Relaxed structures: PdAl2 with Au on 1 of 7 Pd sites and Sb on 4 of 14 Al sites

The cell and atoms relaxed within their starting symmetry. The learned potential PET-MAD chose the sites of any additives.

The crystal (Al10AuPd6Sb4), relaxed in r2SCAN:
21
Lattice="7.5204 0.0101 -0.0053 -1.2433 7.3063 0.0154 -1.2603 -1.4492 7.1941" pbc="T T T"
Al 6.47 2.365 0.2
Sb 3.724 6.893 0.776
Pd 3.642 1.875 1.058
Al 2.362 4.101 1.222
Al 1.255 1.481 1.864
Pd 0.008 3.737 2.017
Al -1.223 6.116 2.371
Sb 5.017 3.353 2.799
Pd 3.808 5.71 3.158
Al 3.739 0.641 3.349
Sb 1.264 5.214 3.855
Pd 1.194 0.235 4.099
Al -0.041 2.444 4.407
Al 6.282 -0.16 4.834
Pd 5.073 2.086 5.168
Al 3.884 4.428 5.386
Sb 2.533 1.692 5.906
Pd 1.153 3.965 6.197
Al 1.184 -1.03 6.44
Al -1.24 3.524 6.939
Au -1.181 -1.448 7.189
